Relaxed structures from a DFT study of interstitial O in amorphous In-Zn oxide (In:Zn = 1:3)

They can include metastable forms and reference structures, such as a clean host or a free molecule. Learned potentials proposed many of the starting structures, and made any amorphous part.

A periodic cell (In18O82Zn54, charge -2), relaxed in HSE06:
154
Lattice="12.3963 0 0 0 12.3963 0 0 0 12.3963" pbc="T T T"
Zn 5.464 1.987 0.071
O 1.823 7.322 0.183
O 11.072 8.703 0.221
Zn 5.281 11.259 0.229
Zn 7.221 4.424 0.4
In 9.768 7.126 0.443
O 1.557 0.058 0.534
O 2.365 2.665 0.673
O 8.952 5.262 0.69
Zn 3.387 8.274 0.95
Zn 6.573 8.757 0.929
Zn 0.509 5.891 1.003
Zn 8.613 2.038 1.111
O 5.207 7.368 1.152
O 4.707 0.605 1.279
O 5.631 3.723 1.313
Zn 12.355 11.567 1.331
Zn 0.627 2.168 1.459
O 8.416 8.402 1.592
In 3.501 4.137 1.653
O 0.702 9.775 1.677
O 6.477 10.713 1.716
In 8.527 10.784 1.718
Zn 2.859 0.69 1.862
O 11.902 3.728 1.878
O 11.32 6.617 2.046
O 8.562 0.479 2.231
In 10.093 4.6 2.309
Zn 11.326 9.077 2.272
O 10.497 10.875 2.311
O 1.862 5.337 2.35
O 12.124 0.76 2.588
Zn 5.941 0.121 2.698
O 8.474 3.32 2.661
O 3.313 8.312 2.879
Zn 10.364 0.227 3.195
O 6.834 5.944 3.22
Zn 1.975 9.796 3.167
O 2.048 2.319 3.273
In 5.193 7.279 3.339
In 6.302 3.918 3.365
O 2.268 11.796 3.404
Zn 0.691 3.965 3.455
O 4.238 4.28 3.6
In 8.33 7.423 3.6
O 6.374 1.83 3.742
Zn 8.268 1.738 3.821
In 2.252 6.686 3.92
O 10.186 8.514 3.884
O 6.636 8.582 3.994
O 9.744 5.674 4.056
O 0.868 8.284 4.148
In 0.908 0.892 4.343
In 11.537 6.888 4.258
O 5.447 11.724 4.394
Zn 3.368 2.965 4.637
O 9.798 1.19 4.813
O 0.663 5.508 4.805
Zn 6.62 10.301 4.786
O 8.422 11.071 4.751
Zn 3.582 11.636 4.836
O 12.309 2.802 4.973
O 4.004 6.702 5.007
O 3.893 1.246 5.438
Zn 8.368 5.065 5.409
In 10.067 10.017 5.356
Zn 5.808 0.996 5.463
O 11.96 10.766 5.476
O 6.54 4.235 5.637
O 2.88 9.988 5.6
O 8.235 6.95 5.794
Zn 10.641 2.56 5.911
Zn 8.646 0.127 6.077
In 0.916 9.279 6.062
Zn 0.755 4.041 6.225
Zn 5.086 5.415 6.222
O 11.627 7.701 6.273
O 1.241 0.56 6.356
O 2.654 3.591 6.407
O 9.278 3.82 6.559
O 5.864 9.801 6.605
O 7.21 1.198 6.708
In 3.944 8.638 6.73
Zn 9.841 7.303 6.874
In 7.12 8.188 7.032
O 9.064 9.13 7.007
Zn 7.46 3.076 7.082
O 5.281 7.157 7.147
In 2.911 1.464 7.216
Zn 12.24 11.867 7.161
O 2.014 7.828 7.321
O 10.049 11.821 7.267
Zn 0.385 6.666 7.461
O 11.109 2.398 7.89
O 0.047 4.822 7.882
O 1.011 10.352 8.016
Zn 10.46 4.321 8.14
O 4.242 0.029 8.164
Zn 2.867 4.316 8.242
Zn 5.608 10.916 8.2
O 4.74 4.776 8.301
Zn 9.198 10.485 8.407
O 9.884 6.278 8.462
Zn 10.323 0.799 8.626
Zn 2.697 11.156 8.724
O 4.03 9.671 8.816
Zn 0.334 2.217 8.924
O 2.272 2.465 8.895
O 7.385 3.602 8.974
Zn 5.222 6.566 9
O 7.132 7.276 8.967
O 12.172 0.218 9.127
Zn 1.525 8.655 9.1
O 7.372 10.452 9.101
O 0.087 7.347 9.358
Zn 10.634 7.78 9.638
O 10.53 9.764 9.659
Zn 5.625 3.834 9.802
In 8.329 5.705 9.814
Zn 12.25 10.762 9.772
O 2.074 5.022 9.891
O 8.96 0.638 9.969
Zn 0.187 5.488 9.953
Zn 4.301 0.693 10.065
O 9.847 4.157 10.114
Zn 7.576 8.689 10.246
O 2.508 12.277 10.328
In 8.529 2.596 10.433
O 4.293 7.235 10.53
Zn 4.593 9.161 10.652
O 1.235 9.706 10.743
Zn 7.472 11.663 10.657
O 4.514 2.541 10.75
O 0.427 2.547 10.928
O 9.084 7.472 10.877
O 6.614 5.23 11.049
Zn 0.761 0.61 11.121
In 2.519 3.276 11.067
Zn 2.643 6.375 11.142
O 5.769 12.371 11.112
O 6.356 9.356 11.502
Zn 10.318 10.093 11.576
Zn 10.085 0.356 11.66
Zn 11.231 3.634 11.653
O 11.949 5.402 11.763
Zn 2.341 11.015 11.827
O 11.66 11.678 11.759
Zn 5.194 6.161 12.016
O 7.339 2.496 12.102
O 3.616 4.969 12.147
O 8.816 11.206 12.055
O 10.058 2.187 12.195
Zn 0.605 8.772 12.329
O 3.809 9.933 12.351

A periodic cell (In18O81Zn54), relaxed in r2SCAN:
153
Lattice="12.3963 0 0 0 12.3963 0 0 0 12.3963" pbc="T T T"
Zn 5.621 1.941 0.071
O 10.571 2.168 0.193
O 1.818 7.319 0.206
O 11.196 8.84 0.319
Zn 7.308 4.368 0.394
In 9.862 7.191 0.429
Zn 5.194 11.332 0.363
O 2.099 2.395 0.686
O 8.981 5.311 0.665
Zn 3.425 8.276 0.905
Zn 0.448 5.883 1.036
Zn 6.592 8.802 0.992
Zn 8.826 1.993 1.114
Zn 0.047 2.273 1.102
O 5.244 7.351 1.127
O 1.292 10.253 1.197
O 4.665 0.668 1.329
O 5.67 3.642 1.266
Zn 12.293 11.574 1.36
O 8.465 8.479 1.616
In 3.45 4 1.72
O 6.549 10.79 1.741
In 8.654 10.755 1.795
O 11.95 3.984 1.901
Zn 2.89 1.036 1.989
O 11.327 6.79 2.085
O 8.819 0.439 2.248
In 10.049 4.638 2.322
O 1.906 5.377 2.302
Zn 11.411 8.952 2.437
O 10.726 10.798 2.391
O 12.227 0.825 2.479
O 8.507 3.272 2.649
Zn 5.916 0.098 2.732
O 3.326 8.376 2.824
Zn 2.14 9.979 3.027
O 6.924 5.913 3.18
Zn 10.537 0.169 3.289
O 2.268 2.55 3.342
In 6.393 3.869 3.316
In 5.194 7.131 3.281
O 2.318 12.016 3.294
Zn 0.788 4.034 3.407
O 4.363 4.398 3.575
In 8.307 7.474 3.64
O 6.457 1.768 3.734
Zn 8.351 1.648 3.795
In 2.169 6.85 3.78
O 0.675 8.473 3.833
O 6.539 8.548 4
O 10.108 8.543 4.029
O 9.729 5.67 4.085
In 0.983 1.086 4.268
In 11.462 6.886 4.325
O 5.397 11.72 4.427
O 8.378 11.073 4.735
O 9.886 1.16 4.837
Zn 3.548 3.139 4.757
O 0.704 5.626 4.783
Zn 6.578 10.284 4.762
Zn 3.525 11.769 4.845
O 12.333 2.896 4.9
O 3.929 6.767 4.957
O 2.821 9.984 5.286
Zn 8.339 5.093 5.421
Zn 5.868 0.964 5.478
O 3.985 1.347 5.495
In 10.029 10.077 5.498
O 11.944 10.842 5.481
O 6.514 4.233 5.612
O 8.232 6.964 5.843
Zn 10.665 2.61 5.865
In 0.894 9.312 5.944
Zn 8.631 0.147 6.078
Zn 0.82 4.13 6.139
O 1.37 0.598 6.244
Zn 5.1 5.39 6.292
O 11.659 7.729 6.302
In 3.952 8.53 6.314
O 2.691 3.674 6.45
O 9.268 3.819 6.535
O 5.764 9.792 6.596
O 7.217 1.19 6.764
Zn 9.844 7.326 6.919
Zn 7.427 3.08 7
O 5.261 7.149 7.131
O 2.057 7.833 7.133
In 7.092 8.212 7.072
O 9.04 9.127 7.137
Zn 0.009 11.921 7.087
In 2.962 1.492 7.265
O 9.978 11.785 7.269
Zn 0.455 6.657 7.44
O 11.151 2.422 7.828
O 0.105 4.778 7.871
O 1.153 10.358 7.914
Zn 10.434 4.331 8.106
O 4.163 0.004 8.326
Zn 2.829 4.395 8.283
O 4.695 4.835 8.328
Zn 5.492 10.817 8.251
O 9.929 6.244 8.489
Zn 9.116 10.563 8.504
Zn 10.456 0.788 8.56
Zn 0.35 2.742 8.806
O 2.281 2.495 8.93
O 7.259 3.622 8.871
O 12.239 0.083 9.021
Zn 5.165 6.641 9.008
O 7.108 7.249 9.002
Zn 1.829 8.645 8.978
O 3.938 9.64 8.989
Zn 2.668 11.181 8.951
O 7.29 10.443 9.156
O 0.177 7.433 9.277
Zn 12.292 10.569 9.51
Zn 10.685 7.797 9.605
O 10.525 9.781 9.693
Zn 5.542 3.867 9.803
In 8.325 5.691 9.846
O 9.187 0.651 9.999
O 2.039 5.026 9.959
O 9.731 4.026 10.09
Zn 0.227 5.681 10.075
Zn 4.343 0.656 10.194
In 8.318 2.468 10.188
Zn 7.624 8.636 10.26
O 4.346 7.191 10.641
O 1.282 9.68 10.611
Zn 0.637 0.68 10.731
Zn 4.682 9.139 10.722
O 2.48 12.327 10.67
O 4.54 2.522 10.798
O 0.351 2.657 10.82
O 9.149 7.475 10.864
Zn 7.38 11.338 10.936
In 2.502 3.189 11.104
O 6.616 5.141 11.068
Zn 2.684 6.336 11.218
O 5.846 0.05 11.272
Zn 11.08 3.753 11.521
O 6.481 9.421 11.542
Zn 10.511 10.225 11.591
Zn 10.155 0.47 11.7
O 11.773 5.557 11.78
Zn 2.256 10.877 11.936
O 11.848 11.889 11.853
O 7.566 2.444 12.111
Zn 5.212 6.024 12.092
O 8.96 11.25 12.12
O 3.557 4.835 12.21
Zn 0.653 8.768 12.228
O 3.895 9.939 12.359
